Relaxed surfaces of Ag2HgSnSe2S2 (C2)

Miller indices refer to the conventional cell with roughly a = 13.5 Å, b = 6.0 Å, c = 6.0 Å, beta = 115.6°. A slab's termination, or an adsorbate's site, needn't be the most stable one. Unless it was free, the lattice is the bulk crystal's, which may come from another functional.

A (100) slab with N added as an adsorbate (4 Ag, 2 Hg, 1 N, 4 S, 4 Se and 2 Sn atoms, net moment 1 μB), relaxed in RPBE with the first 11 atoms held:
17
Lattice="6.0469 0 0 0 6.076 0 0 0 26.7886" pbc="T T F"
Ag 0.048 0.047 7.152
Se 4.458 1.904 7.406
S 1.589 4.355 7.563
Hg 3.082 0.065 8.947
Sn 0.05 3.13 9.078
S 1.393 1.621 10.507
Se 4.629 4.618 10.652
Ag 2.984 2.95 12.022
Ag 6.007 0.332 12.266
Se 1.606 4.74 13.636
S 4.417 1.66 13.782
Sn 2.955 0.348 15.137
Hg 0.043 4.475 15.671
N 1.256 0.67 16.331
S 4.234 5.338 17.029
Ag 2.605 3.647 17.386
Se 0.814 1.95 17.513

A (100) slab with N added as an adsorbate (4 Ag, 2 Hg, 1 N, 4 S, 4 Se and 2 Sn atoms, net moment 1 μB), relaxed in RPBE with the first 11 atoms held:
17
Lattice="6.0469 0 0 0 6.076 0 0 0 26.7886" pbc="T T F"
Ag 0.048 0.047 7.152
Se 4.458 1.904 7.406
S 1.589 4.355 7.563
Hg 3.082 0.065 8.947
Sn 0.05 3.13 9.078
S 1.393 1.621 10.507
Se 4.629 4.618 10.652
Ag 2.984 2.95 12.022
Ag 6.007 0.332 12.266
Se 1.606 4.74 13.636
S 4.417 1.66 13.782
Hg 6.039 3.274 15.209
Sn 3.123 0.122 15.288
S 4.668 4.977 16.767
N 2.412 1.09 17.052
Ag 3.334 3.055 17.193
Se 0.794 1.868 17.387

A (100) slab (4 Ag, 2 Hg, 4 S, 4 Se and 2 Sn atoms), relaxed in RPBE with the first 11 atoms held:
16
Lattice="6.0469 0 0 0 6.076 0 0 0 26.7886" pbc="T T F"
Ag 0.048 0.047 7.152
Se 4.458 1.904 7.406
S 1.589 4.355 7.563
Hg 3.082 0.065 8.947
Sn 0.05 3.13 9.078
S 1.393 1.621 10.507
Se 4.629 4.618 10.652
Ag 2.984 2.95 12.022
Ag 6.007 0.332 12.266
Se 1.606 4.74 13.636
S 4.417 1.66 13.782
Sn 3.09 0.142 15.2
Hg 0.09 3.22 15.352
S 4.619 4.987 16.717
Se 1.443 1.359 16.875
Ag 3.074 3.223 17.12

A (100) slab with C added as an adsorbate (4 Ag, 1 C, 2 Hg, 4 S, 4 Se and 2 Sn atoms), relaxed in RPBE with the first 11 atoms held:
17
Lattice="6.0469 0 0 0 6.076 0 0 0 26.7886" pbc="T T F"
Ag 0.048 0.047 7.152
Se 4.458 1.904 7.406
S 1.589 4.355 7.563
Hg 3.082 0.065 8.947
Sn 0.05 3.13 9.078
S 1.393 1.621 10.507
Se 4.629 4.618 10.652
Ag 2.984 2.95 12.022
Ag 6.007 0.332 12.266
Se 1.606 4.74 13.636
S 4.417 1.66 13.782
Sn 2.152 1.102 14.638
Hg 5.829 3.728 15.425
S 5.114 0.369 17.587
Ag 4.906 3.784 17.989
C 4.724 1.604 18.562
Se 4.112 2.278 20.101

A (100) slab with C added as an adsorbate (4 Ag, 1 C, 2 Hg, 4 S, 4 Se and 2 Sn atoms), relaxed in RPBE with the first 11 atoms held:
17
Lattice="6.0469 0 0 0 6.076 0 0 0 26.7886" pbc="T T F"
Ag 0.048 0.047 7.152
Se 4.458 1.904 7.406
S 1.589 4.355 7.563
Hg 3.082 0.065 8.947
Sn 0.05 3.13 9.078
S 1.393 1.621 10.507
Se 4.629 4.618 10.652
Ag 2.984 2.95 12.022
Ag 6.007 0.332 12.266
Se 1.606 4.74 13.636
S 4.417 1.66 13.782
Sn 3.182 6.019 15.153
Hg 5.984 2.678 15.471
S 4.717 5.035 16.751
C 1.257 2.661 17.166
Se 2.198 1.13 17.445
Ag 2.679 4.08 17.696

A (20-1) slab (16 Ag, 8 Hg, 16 S, 16 Se and 8 Sn atoms), relaxed in r2SCAN+rVV10 with the first 22 atoms held:
64
Lattice="7.3295 0 0 2.7237 10.6686 0 0 0 35.4588" pbc="T T F"
Se 5.06 0.529 14.625
Se 2.757 5.863 14.625
Sn 1.484 3.692 15.097
Sn 6.51 9.027 15.097
Se 6.36 4.254 15.569
Se 4.057 9.588 15.569
Ag 4.964 2.294 16.662
Ag 2.661 7.628 16.662
S 2.549 2.724 17.041
S 7.576 8.058 17.041
Hg 1.478 0.424 17.729
Hg 6.504 5.758 17.729
S 6.398 1.221 18.418
S 4.096 6.556 18.418
Ag 2.752 4.503 18.797
Ag 7.778 9.837 18.797
Se 7.698 4.831 19.89
Se 5.395 10.166 19.89
Sn 6.424 2.661 20.362
Sn 4.121 7.995 20.362
Se 3.971 3.223 20.833
Se 8.998 8.557 20.833
S 3.697 3.268 7.843
S 8.785 8.831 7.764
Hg 3.496 7.803 8.388
Se 7.074 1.695 8.814
Ag 2.262 1.661 9.026
Ag 8.054 6.825 8.951
Se 5.408 6.555 9.286
Sn 3.929 4.424 9.823
Sn 8.765 10.324 9.79
Se 6.293 10.527 10.413
Se 1.539 5.119 10.602
Ag 7.459 2.81 11.113
Ag 4.959 8.334 11.255
S 2.622 9.164 11.615
S 5.106 3.65 11.794
Hg 3.85 1.493 12.497
Hg 8.868 6.946 12.536
S 1.449 2.223 13.166
S 6.436 7.571 13.162
Ag 0.095 0.149 13.5
Ag 5.111 5.474 13.503
Ag 2.608 1.255 21.956
Ag 7.701 6.555 21.977
S 7.496 1.673 22.3
S 5.268 7.073 22.291
Hg 4.075 4.878 22.894
Hg 9.027 10.125 22.947
S 1.701 5.4 23.747
S 3.92 0.128 23.786
Ag 0.869 3.007 24.301
Ag 5.621 8.552 24.35
Se 5.554 3.722 24.836
Se 3.039 9.031 24.933
Sn 4.053 1.789 25.571
Sn 1.88 6.839 25.713
Ag 0.228 0.568 26.27
Se 6.67 7.131 26.328
Ag 4.491 5.189 26.535
Se 1.881 2.452 26.615
Hg 7.295 9.387 27.076
S 5.331 0.902 27.494
S 2.869 6.35 27.777

A (11-2) slab (10 Ag, 5 Hg, 10 S, 10 Se and 5 Sn atoms), relaxed in r2SCAN+rVV10 with the first 13 atoms held:
40
Lattice="7.293 0 0 -0.3362 11.0056 0 0 0 26.8011" pbc="T T F"
S 3.454 4.668 11.481
Sn 1.192 3.923 11.908
Se 2.105 8.615 12.329
Se 1.407 1.511 12.737
Ag 6.921 7.6 12.656
Hg 6.201 0.832 13.231
Ag 4.877 4.53 13.511
S -0.026 5.288 13.492
S 5.768 9.34 14.046
Sn 3.506 8.595 14.472
Se 4.756 2.281 14.894
Ag 2.279 1.266 15.22
Se 3.721 6.183 15.302
Se 4 10.792 7.419
Se 4.092 2.14 7.498
S 2.504 6.857 7.986
Ag 1.774 9.128 8.301
Hg 1.884 2.666 8.648
S 0.805 0.1 8.804
Ag 0.317 6.702 9.051
Sn 5.578 10.334 9.471
Se -0.073 3.991 9.666
Ag 4.642 2.96 10.067
Se 5.745 7.914 10.258
Hg 3.078 7.128 10.356
Ag 1.967 10.835 10.811
S 4.753 0.656 11.108
Hg 1.148 5.727 15.711
S 2.264 9.939 16.063
Ag 6.972 9.469 16.247
S 0.996 3.077 16.454
Sn 6.066 2.29 17.095
Se -0.112 7.074 17.514
Ag 2.801 3.508 17.937
Ag 4.711 6.005 17.864
Hg 3.985 9.649 17.942
Se 6.474 0.025 18.209
S 5.023 3.653 18.772
Sn 1.738 6.059 19.145
S 3.551 7.689 19.384

A (22-1) slab (10 Ag, 5 Hg, 10 S, 10 Se and 5 Sn atoms), relaxed in r2SCAN+rVV10 with the first 14 atoms held:
40
Lattice="7.293 0 0 -0.3227 11.0964 0 0 0 26.6617" pbc="T T F"
Se 1.084 8.022 11.212
Ag -0.088 3.319 11.319
S 2.302 3.879 11.831
Sn 0.869 10.336 12.287
S 3.454 0.072 12.496
Ag 1.956 6.124 12.832
Se 4.433 7.082 13.3
Hg 3.55 2.436 13.641
Se 6.049 3.268 13.756
Ag 4.554 9.662 13.863
S 6.945 10.221 14.375
Sn 5.834 5.582 14.831
S 0.803 6.414 15.04
Ag 6.921 1.37 15.375
S 0.882 9.544 7.318
Sn 6.387 7.878 7.604
Se 2.397 5.405 7.856
Se 3.762 1.751 8.452
Ag 2.231 7.89 8.69
Hg 1.599 0.374 8.823
Ag 0.104 5.275 8.752
S 4.63 8.764 9.195
Sn 3.438 3.974 9.673
Ag 4.226 11.052 10.194
S 5.61 4.912 10.255
Se 7.113 0.737 10.748
Hg 5.732 7.569 11.113
Se 2.132 2.414 15.885
Hg 0.795 8.776 16.252
Se 3.402 9.67 16.321
Ag 1.908 4.894 16.756
S 4.462 5.631 16.831
Ag 5.073 8.037 17.391
Sn 3.399 0.84 17.495
S 5.702 1.817 17.583
Hg 6.276 4.204 18.086
Ag 0.307 0.905 18.642
Se -0.001 8.057 18.675
Se 0.739 5.806 19.005
S 2.418 0.628 19.609

A (111) slab (8 Ag, 4 Hg, 8 S, 8 Se and 4 Sn atoms), relaxed in r2SCAN+rVV10 with the first 11 atoms held:
32
Lattice="7.293 0 0 0.0135 8.2612 0 0 0 28.047" pbc="T T F"
Ag 3.023 8.203 12.9
Ag 2.739 3.71 13.147
Sn 6.424 1.996 13.165
Hg 6.394 6.193 13.221
S 0.348 3.969 13.859
Se 0.532 0.008 13.965
S 4.162 1.871 14.014
Se 3.894 5.98 14.033
Ag 0.695 4.032 16.317
Hg 4.066 2.022 16.637
Sn 4.11 6.086 16.582
Se 1.044 6.342 7.026
Sn 1.407 6.477 9.344
Ag 5.365 4.075 10.195
Hg 1.456 2.511 10.338
S 2.56 0.126 10.409
Ag 4.818 7.63 10.352
Se 2.87 4.57 10.549
Se 6.279 1.747 10.603
S 6.63 6.111 10.668
Ag 0.366 7.8 16.556
Se 1.557 1.791 17.402
Se 5.497 4.115 17.446
S 1.841 5.975 17.427
S 5.304 8.039 17.371
Ag 5.035 0.38 19.766
Ag 4.974 3.344 19.897
Sn 1.516 1.902 19.958
Hg 2.346 5.997 19.965
S 6.64 1.855 20.937
S 2.761 3.77 20.942
Se 2.836 8.229 21.092

A (20-1) slab (16 Ag, 8 Hg, 16 S, 16 Se and 8 Sn atoms), relaxed in r2SCAN+rVV10:
64
Lattice="5.8101 0 0 0 13.4584 0 0 0 35.4588" pbc="T T F"
S 3.948 4.454 7.649
S 1.249 11.415 8.079
Hg 2.966 12.967 8.499
Se 1.362 7.149 8.794
Ag 5.742 3.704 8.935
Ag 2.392 9.414 9.214
Se 4.864 0.885 9.26
Sn 3.005 5.401 9.582
Sn 0.057 12.092 10.134
Se 1.686 3.4 10.646
Se 4.451 10.052 10.64
Ag 0.38 7.933 11.033
Ag 3.081 1.179 11.247
S 4.285 6.239 11.546
S 1.553 12.776 11.896
Hg 0.013 4.426 12.439
Hg 3.032 10.753 12.844
S 4.336 2.306 13.151
S 1.356 8.896 13.165
Ag 2.63 6.717 13.324
Ag 0.05 0.421 13.611
Se 1.42 4.859 14.688
Se 4.6 11.705 14.672
Sn 2.971 2.857 15.065
Sn 0.063 9.523 15.133
Se 4.253 7.578 15.444
Se 1.632 0.772 15.708
Ag 5.552 5.709 16.677
Ag 2.874 12.01 16.699
S 4.3 3.542 16.988
S 1.415 10.057 17.059
Hg 0.158 1.706 17.684
Hg 3.064 8.072 17.775
S 4.32 13.179 18.4
S 1.395 6.237 18.471
Ag 2.647 4.07 18.782
Ag 5.779 11.227 18.76
Se 4.537 9.006 19.751
Se 1.347 2.2 20.015
Sn 2.969 0.256 20.325
Sn 0.066 6.921 20.393
Se 4.325 4.919 20.771
Se 1.695 11.531 20.786
Ag 2.955 9.357 21.848
Ag 5.535 3.061 22.134
S 4.261 0.883 22.294
S 1.431 7.472 22.307
Hg 0.127 12.484 22.615
Hg 2.918 5.353 23.02
S 4.458 10.461 23.562
S 1.38 3.539 23.912
Ag 0.176 8.599 24.212
Ag 3.285 1.845 24.426
Se 4.591 6.378 24.812
Se 1.546 13.185 24.819
Sn 2.962 11.145 25.325
Sn 0.1 4.378 25.877
Ag 5.297 0.364 26.244
Se 1.959 8.893 26.199
Ag 2.837 6.074 26.524
Se 4.267 2.629 26.665
Hg 0.061 10.269 26.959
S 4.154 11.822 27.38
S 1.043 5.325 27.809
